Relaxed structures from a DFT study of SiCl3OCH(CH2N(CH3)2)(CH3) adsorbed on Ni/Si-terminated NiSi(111)

They can include metastable forms and reference structures, such as a clean host or a free molecule. Learned potentials proposed many of the starting structures, and made any amorphous part.

A slab (C5Cl3H12NNi56OSi65), relaxed in rev-vdW-DF2 with the first 68 atoms held:
143
Lattice="12.7812 0 0 -2.3901 12.0786 0 0 0 27.5" pbc="T T F"
Si 12.391 1.375 6
Si 5.402 4.395 6
Si 11.195 7.415 6
Si 4.207 10.434 6
Ni 7.761 0.351 6.214
Ni 0.773 3.371 6.214
Ni 6.566 6.391 6.214
Ni -0.422 9.41 6.214
Si 2.795 2.331 6.349
Si 8.588 5.351 6.349
Si 1.6 8.37 6.349
Si 7.393 11.39 6.349
Si 8.068 2.721 6.425
Si 1.08 5.741 6.425
Si 6.873 8.76 6.425
Si -0.115 11.78 6.425
Ni 10.09 1.681 6.56
Ni 3.102 4.701 6.56
Ni 8.895 7.721 6.56
Ni 1.907 10.74 6.56
Si 5.46 0.657 6.774
Si 11.253 3.677 6.774
Si 4.265 6.697 6.774
Si 10.058 9.716 6.774
Ni 4.741 2.824 7.511
Ni 10.534 5.844 7.511
Ni 3.546 8.863 7.511
Ni 9.339 11.883 7.511
Ni 1.213 1.257 7.78
Ni 7.007 4.277 7.78
Ni 0.018 7.296 7.78
Ni 5.811 10.316 7.78
Si 7.483 0.404 8.517
Si 0.494 3.424 8.517
Si 6.288 6.443 8.517
Si -0.701 9.463 8.517
Ni 8.646 2.4 8.731
Ni 1.658 5.42 8.731
Ni 7.451 8.439 8.731
Ni 0.463 11.459 8.731
Si 10.668 1.36 8.866
Si 3.16 1.75 8.942
Si 3.68 4.379 8.866
Si 8.953 4.77 8.942
Si 9.473 7.399 8.866
Si 1.965 7.789 8.942
Si 2.485 10.419 8.866
Si 7.758 10.809 8.942
Ni 5.182 0.71 9.077
Ni 10.975 3.73 9.077
Ni 3.987 6.749 9.077
Ni 9.78 9.769 9.077
Si 6.345 2.706 9.291
Si -0.643 5.725 9.291
Si 5.15 8.745 9.291
Si -1.838 11.765 9.291
Ni -0.167 1.853 10.028
Ni 5.627 4.873 10.028
Ni -1.362 7.892 10.028
Ni 4.432 10.912 10.028
Ni 9.087 0.286 10.296
Ni 2.099 3.305 10.296
Ni 7.892 6.325 10.296
Ni 0.903 9.345 10.296
Si 8.368 2.453 11.033
Si 1.38 5.472 11.033
Si 7.173 8.492 11.033
Si 0.185 11.512 11.033
Ni 9.528 4.44 11.225
Ni 2.53 7.458 11.212
Ni 8.325 10.481 11.225
Ni 3.721 1.449 11.269
Si 5.73 0.363 11.418
Si 11.553 3.387 11.422
Si 4.547 6.407 11.414
Si 10.338 9.419 11.413
Si 11.019 0.771 11.478
Si 4.036 3.814 11.454
Si 9.824 6.807 11.487
Si 2.827 9.828 11.499
Ni 6.053 2.745 11.577
Ni -0.93 5.76 11.579
Ni 4.853 8.782 11.574
Ni -2.131 11.801 11.577
Si 1.432 1.721 11.767
Si 7.241 4.743 11.787
Si 0.244 7.767 11.792
Si 6.039 10.779 11.791
Ni 7.682 0.878 12.524
Ni 6.495 6.925 12.531
Ni -0.505 9.952 12.544
Ni 0.691 3.93 12.631
Ni 9.921 2.317 12.839
Ni 2.956 5.355 12.856
Ni 8.735 8.365 12.85
Ni 1.75 11.389 12.868
Si 9.226 4.39 13.623
Si 2.211 7.426 13.589
Si 8.01 10.418 13.627
Ni 11.488 0.448 13.71
Si 3.373 1.351 13.659
Ni 4.518 3.455 13.668
Ni 10.288 6.513 13.723
Ni 3.314 9.521 13.734
Ni 1.028 1.608 13.95
Si 6.45 2.321 13.931
Si -0.567 5.401 13.945
Si 5.242 8.37 13.943
Si -1.752 11.401 13.943
Si 11.85 2.816 13.982
Ni 6.859 4.603 13.979
Si 4.934 5.844 13.992
Ni -0.155 7.675 13.982
Si 10.681 8.885 14.012
Ni 5.651 10.654 13.984
Si 3.717 11.892 14.024
Si 9.268 0.5 14.239
Si 2.329 3.541 14.25
Si 8.067 6.544 14.255
Si 1.088 9.583 14.265
H 3.115 5.749 15.879
H 1.359 5.772 16.135
N 2.271 3.88 16.307
H 4.382 3.69 16.502
C 2.306 5.365 16.523
H 0.995 2.211 16.572
H 3.467 2.158 16.6
H 0.159 3.791 16.555
C 3.471 3.217 16.892
C 1.053 3.257 16.905
H 3.619 7.661 17.206
H 1.868 7.903 17.396
Cl -0.981 6.708 17.621
C 2.752 7.419 17.84
C 2.577 5.907 17.923
H 1.114 3.306 18
H 3.432 3.288 17.989
H 3.499 5.465 18.333
H 2.926 7.838 18.84
O 1.545 5.513 18.858
Si 0.106 6.143 19.259
Cl -0.874 4.649 20.241
Cl 0.289 7.753 20.505

A slab (C5Cl3H12NNi56OSi65), relaxed in rev-vdW-DF2 with the first 68 atoms held:
143
Lattice="12.7812 0 0 -2.3901 12.0786 0 0 0 27.5" pbc="T T F"
Si 12.391 1.375 6
Si 5.402 4.395 6
Si 11.195 7.415 6
Si 4.207 10.434 6
Ni 7.761 0.351 6.214
Ni 0.773 3.371 6.214
Ni 6.566 6.391 6.214
Ni -0.422 9.41 6.214
Si 2.795 2.331 6.349
Si 8.588 5.351 6.349
Si 1.6 8.37 6.349
Si 7.393 11.39 6.349
Si 8.068 2.721 6.425
Si 1.08 5.741 6.425
Si 6.873 8.76 6.425
Si -0.115 11.78 6.425
Ni 10.09 1.681 6.56
Ni 3.102 4.701 6.56
Ni 8.895 7.721 6.56
Ni 1.907 10.74 6.56
Si 5.46 0.657 6.774
Si 11.253 3.677 6.774
Si 4.265 6.697 6.774
Si 10.058 9.716 6.774
Ni 4.741 2.824 7.511
Ni 10.534 5.844 7.511
Ni 3.546 8.863 7.511
Ni 9.339 11.883 7.511
Ni 1.213 1.257 7.78
Ni 7.007 4.277 7.78
Ni 0.018 7.296 7.78
Ni 5.811 10.316 7.78
Si 7.483 0.404 8.517
Si 0.494 3.424 8.517
Si 6.288 6.443 8.517
Si -0.701 9.463 8.517
Ni 8.646 2.4 8.731
Ni 1.658 5.42 8.731
Ni 7.451 8.439 8.731
Ni 0.463 11.459 8.731
Si 10.668 1.36 8.866
Si 3.16 1.75 8.942
Si 3.68 4.379 8.866
Si 8.953 4.77 8.942
Si 9.473 7.399 8.866
Si 1.965 7.789 8.942
Si 2.485 10.419 8.866
Si 7.758 10.809 8.942
Ni 5.182 0.71 9.077
Ni 10.975 3.73 9.077
Ni 3.987 6.749 9.077
Ni 9.78 9.769 9.077
Si 6.345 2.706 9.291
Si -0.643 5.725 9.291
Si 5.15 8.745 9.291
Si -1.838 11.765 9.291
Ni -0.167 1.853 10.028
Ni 5.627 4.873 10.028
Ni -1.362 7.892 10.028
Ni 4.432 10.912 10.028
Ni 9.087 0.286 10.296
Ni 2.099 3.305 10.296
Ni 7.892 6.325 10.296
Ni 0.903 9.345 10.296
Si 8.368 2.453 11.033
Si 1.38 5.472 11.033
Si 7.173 8.492 11.033
Si 0.185 11.512 11.033
Ni 3.736 1.42 11.227
Ni 9.516 4.44 11.226
Ni 2.531 7.462 11.227
Ni 8.32 10.508 11.266
Si 5.762 0.366 11.426
Si 11.531 3.389 11.408
Si 4.541 6.396 11.413
Si 10.33 9.421 11.42
Si 11.022 0.793 11.462
Si 4.028 3.788 11.489
Si 9.817 6.809 11.496
Si 2.833 9.834 11.47
Ni 6.053 2.741 11.569
Ni -0.94 5.763 11.573
Ni 4.853 8.78 11.567
Ni -2.131 11.804 11.582
Si 1.45 1.722 11.786
Si 7.233 4.744 11.796
Si 0.245 7.761 11.792
Si 6.029 10.78 11.766
Ni 0.704 3.904 12.523
Ni 6.483 6.926 12.535
Ni -0.502 9.939 12.529
Ni 7.684 0.909 12.63
Ni 1.74 11.378 12.84
Ni 9.941 2.33 12.875
Ni 2.939 5.345 12.854
Ni 8.738 8.366 12.868
Si 3.426 1.367 13.624
Si 9.195 4.39 13.623
Si 2.215 7.398 13.629
Si 7.974 10.414 13.643
Ni 11.5 0.427 13.683
Ni 4.487 3.493 13.726
Ni 10.302 6.493 13.729
Ni 3.304 9.505 13.694
Si 6.408 2.38 13.914
Si -0.545 5.35 13.941
Si 5.231 8.375 13.911
Si -1.74 11.378 13.945
Ni 1.063 1.581 13.977
Si 11.927 2.825 13.958
Ni 6.831 4.65 13.991
Si 4.887 5.864 14.018
Ni -0.142 7.633 13.985
Si 10.705 8.867 14.028
Ni 5.621 10.673 13.951
Si 3.667 11.877 13.992
Si 1.086 9.561 14.24
Si 9.315 0.523 14.275
Si 2.269 3.522 14.258
Si 8.078 6.554 14.25
H 9.928 2.841 16.159
H 5.816 10.403 16.161
N 9.244 0.84 16.341
H 11.217 1.628 16.442
H 7.668 2.243 16.393
H 7.139 0.536 16.461
H 7.848 9.028 16.48
H 8.265 11.383 16.561
C 10.195 1.928 16.707
C 7.893 1.251 16.808
C 6.383 10.484 17.114
C 7.328 11.679 17.058
C 7.183 9.21 17.34
H 6.515 8.346 17.441
Cl 3.682 8.274 17.534
Cl 2.537 11.372 17.602
H 10.127 2.112 17.791
H 7.881 1.295 17.908
H 7.566 11.969 18.097
O 5.448 10.683 18.207
H 7.796 9.294 18.251
Si 3.94 10.107 18.397
Cl 3.631 9.993 20.407

A slab (C5Cl3H12NNi56OSi65), relaxed in rev-vdW-DF2 with the first 68 atoms held:
143
Lattice="12.7812 0 0 -2.3901 12.0786 0 0 0 27.5" pbc="T T F"
Si 12.391 1.375 6
Si 5.402 4.395 6
Si 11.195 7.415 6
Si 4.207 10.434 6
Ni 7.761 0.351 6.214
Ni 0.773 3.371 6.214
Ni 6.566 6.391 6.214
Ni -0.422 9.41 6.214
Si 2.795 2.331 6.349
Si 8.588 5.351 6.349
Si 1.6 8.37 6.349
Si 7.393 11.39 6.349
Si 8.068 2.721 6.425
Si 1.08 5.741 6.425
Si 6.873 8.76 6.425
Si -0.115 11.78 6.425
Ni 10.09 1.681 6.56
Ni 3.102 4.701 6.56
Ni 8.895 7.721 6.56
Ni 1.907 10.74 6.56
Si 5.46 0.657 6.774
Si 11.253 3.677 6.774
Si 4.265 6.697 6.774
Si 10.058 9.716 6.774
Ni 4.741 2.824 7.511
Ni 10.534 5.844 7.511
Ni 3.546 8.863 7.511
Ni 9.339 11.883 7.511
Ni 1.213 1.257 7.78
Ni 7.007 4.277 7.78
Ni 0.018 7.296 7.78
Ni 5.811 10.316 7.78
Si 7.483 0.404 8.517
Si 0.494 3.424 8.517
Si 6.288 6.443 8.517
Si -0.701 9.463 8.517
Ni 8.646 2.4 8.731
Ni 1.658 5.42 8.731
Ni 7.451 8.439 8.731
Ni 0.463 11.459 8.731
Si 10.668 1.36 8.866
Si 3.16 1.75 8.942
Si 3.68 4.379 8.866
Si 8.953 4.77 8.942
Si 9.473 7.399 8.866
Si 1.965 7.789 8.942
Si 2.485 10.419 8.866
Si 7.758 10.809 8.942
Ni 5.182 0.71 9.077
Ni 10.975 3.73 9.077
Ni 3.987 6.749 9.077
Ni 9.78 9.769 9.077
Si 6.345 2.706 9.291
Si -0.643 5.725 9.291
Si 5.15 8.745 9.291
Si -1.838 11.765 9.291
Ni -0.167 1.853 10.028
Ni 5.627 4.873 10.028
Ni -1.362 7.892 10.028
Ni 4.432 10.912 10.028
Ni 9.087 0.286 10.296
Ni 2.099 3.305 10.296
Ni 7.892 6.325 10.296
Ni 0.903 9.345 10.296
Si 8.368 2.453 11.033
Si 1.38 5.472 11.033
Si 7.173 8.492 11.033
Si 0.185 11.512 11.033
Ni 3.727 1.422 11.225
Ni 2.539 7.46 11.225
Ni 8.323 10.478 11.212
Ni 9.514 4.469 11.269
Si 5.74 0.361 11.413
Si 11.523 3.382 11.418
Si 4.565 6.407 11.422
Si 10.34 9.427 11.414
Si 11.011 0.769 11.499
Si 4.031 3.791 11.478
Si 9.829 6.833 11.454
Si 2.836 9.827 11.487
Ni 6.052 2.742 11.577
Ni -0.935 5.765 11.577
Ni 4.863 8.78 11.579
Ni -2.135 11.802 11.574
Si 1.441 1.72 11.791
Si 7.225 4.741 11.768
Si 0.253 7.762 11.787
Si 6.037 10.787 11.792
Ni 7.678 0.893 12.544
Ni 0.694 3.897 12.524
Ni -0.493 9.945 12.531
Ni 6.484 6.95 12.631
Ni 2.933 5.337 12.839
Ni 9.933 2.33 12.868
Ni 8.749 8.375 12.855
Ni 1.747 11.385 12.85
Si 3.412 1.359 13.627
Si 2.238 7.41 13.623
Si 8.004 10.446 13.588
Ni 11.497 0.463 13.734
Ni 4.5 3.469 13.71
Si 9.166 4.371 13.659
Ni 10.311 6.475 13.668
Ni 3.3 9.532 13.723
Si 6.432 2.343 13.943
Si -0.539 5.341 13.931
Si 5.227 8.421 13.945
Si -1.745 11.389 13.943
Ni 1.053 1.595 13.984
Si 11.901 2.833 14.024
Ni 6.821 4.629 13.951
Si 4.862 5.837 13.982
Ni -0.13 7.623 13.979
Si 10.728 8.864 13.992
Ni 5.639 10.695 13.982
Si 3.693 11.905 14.012
Si 2.28 3.52 14.239
Si 9.272 0.524 14.265
Si 8.121 6.561 14.25
Si 1.079 9.564 14.255
H 8.916 8.769 15.875
H 7.161 8.801 16.134
N 8.064 6.905 16.306
H 10.174 6.704 16.503
C 8.107 8.39 16.52
H 6.78 5.243 16.575
H 9.251 5.177 16.602
H 5.952 6.826 16.554
C 9.261 6.236 16.893
C 6.843 6.289 16.906
H 9.427 10.683 17.196
H 7.678 10.931 17.392
Cl 4.825 9.743 17.623
C 8.562 10.444 17.834
C 8.382 8.933 17.919
H 6.903 6.339 18
H 9.222 6.309 17.99
H 9.303 8.489 18.328
H 8.741 10.865 18.831
O 7.35 8.545 18.857
Si 5.916 9.182 19.261
Cl 4.934 7.698 20.257
Cl 6.109 10.8 20.496

A slab (C5Cl3H12NNi56OSi65), relaxed in rev-vdW-DF2 with the first 68 atoms held:
143
Lattice="12.7812 0 0 -2.3901 12.0786 0 0 0 27.5" pbc="T T F"
Si 12.391 1.375 6
Si 5.402 4.395 6
Si 11.195 7.415 6
Si 4.207 10.434 6
Ni 7.761 0.351 6.214
Ni 0.773 3.371 6.214
Ni 6.566 6.391 6.214
Ni -0.422 9.41 6.214
Si 2.795 2.331 6.349
Si 8.588 5.351 6.349
Si 1.6 8.37 6.349
Si 7.393 11.39 6.349
Si 8.068 2.721 6.425
Si 1.08 5.741 6.425
Si 6.873 8.76 6.425
Si -0.115 11.78 6.425
Ni 10.09 1.681 6.56
Ni 3.102 4.701 6.56
Ni 8.895 7.721 6.56
Ni 1.907 10.74 6.56
Si 5.46 0.657 6.774
Si 11.253 3.677 6.774
Si 4.265 6.697 6.774
Si 10.058 9.716 6.774
Ni 4.741 2.824 7.511
Ni 10.534 5.844 7.511
Ni 3.546 8.863 7.511
Ni 9.339 11.883 7.511
Ni 1.213 1.257 7.78
Ni 7.007 4.277 7.78
Ni 0.018 7.296 7.78
Ni 5.811 10.316 7.78
Si 7.483 0.404 8.517
Si 0.494 3.424 8.517
Si 6.288 6.443 8.517
Si -0.701 9.463 8.517
Ni 8.646 2.4 8.731
Ni 1.658 5.42 8.731
Ni 7.451 8.439 8.731
Ni 0.463 11.459 8.731
Si 10.668 1.36 8.866
Si 3.16 1.75 8.942
Si 3.68 4.379 8.866
Si 8.953 4.77 8.942
Si 9.473 7.399 8.866
Si 1.965 7.789 8.942
Si 2.485 10.419 8.866
Si 7.758 10.809 8.942
Ni 5.182 0.71 9.077
Ni 10.975 3.73 9.077
Ni 3.987 6.749 9.077
Ni 9.78 9.769 9.077
Si 6.345 2.706 9.291
Si -0.643 5.725 9.291
Si 5.15 8.745 9.291
Si -1.838 11.765 9.291
Ni -0.167 1.853 10.028
Ni 5.627 4.873 10.028
Ni -1.362 7.892 10.028
Ni 4.432 10.912 10.028
Ni 9.087 0.286 10.296
Ni 2.099 3.305 10.296
Ni 7.892 6.325 10.296
Ni 0.903 9.345 10.296
Si 8.368 2.453 11.033
Si 1.38 5.472 11.033
Si 7.173 8.492 11.033
Si 0.185 11.512 11.033
Ni 3.722 1.419 11.228
Ni 9.521 4.442 11.225
Ni 8.334 10.478 11.228
Ni 2.526 7.487 11.259
Si 5.736 0.367 11.413
Si 11.533 3.382 11.412
Si 4.538 6.402 11.417
Si 10.363 9.424 11.428
Si 11.015 0.771 11.486
Si 4.025 3.788 11.495
Si 9.823 6.812 11.479
Si 2.836 9.854 11.46
Ni 6.049 2.742 11.574
Ni -0.936 5.764 11.578
Ni 4.855 8.784 11.571
Ni -2.131 11.801 11.567
Si 1.438 1.727 11.797
Si 7.234 4.74 11.791
Si 0.232 7.764 11.772
Si 6.046 10.781 11.785
Ni 7.689 0.886 12.526
Ni 0.689 3.912 12.544
Ni 6.491 6.92 12.53
Ni -0.495 9.967 12.632
Ni 9.928 2.33 12.85
Ni 8.732 8.361 12.845
Ni 2.944 5.346 12.861
Ni 1.756 11.389 12.883
Si 3.4 1.37 13.629
Si 9.207 4.381 13.627
Si 2.171 7.391 13.626
Si 8.02 10.43 13.625
Ni 11.475 0.479 13.724
Ni 4.509 3.474 13.728
Ni 10.298 6.491 13.709
Ni 3.326 9.486 13.673
Si 6.442 2.333 13.944
Si -0.548 5.37 13.943
Si 5.265 8.37 13.914
Si -1.779 11.441 13.905
Ni 1.037 1.633 13.989
Si 11.875 2.85 14.014
Ni 6.846 4.617 13.984
Si 4.908 5.849 14.015
Ni -0.167 7.657 13.963
Si 10.663 8.862 14.002
Ni 5.659 10.651 13.975
Si 3.735 11.886 13.97
Si 8.08 6.54 14.239
Si 9.259 0.513 14.254
Si 2.286 3.538 14.257
Si 1.147 9.576 14.288
H 3.261 8.23 16.161
H -0.465 11.319 16.269
H 1.816 11.858 16.318
N 1.09 9.876 16.356
H 2.162 6.009 16.457
H -1.019 9.623 16.473
H 3.085 10.609 16.454
H 0.636 7.841 16.576
C -0.26 10.36 16.764
C 2.082 10.899 16.783
C 2.726 7.996 17.099
C 1.309 8.564 17.067
C 2.667 6.49 17.31
H 3.678 6.07 17.388
Cl 6.179 7.508 17.449
Cl 5.574 10.734 17.833
H -0.277 10.501 17.857
H 2.064 10.992 17.88
H 0.979 8.695 18.113
H 2.111 6.252 18.23
O 3.428 8.616 18.212
Si 5.015 8.864 18.448
Cl 5.334 8.716 20.455
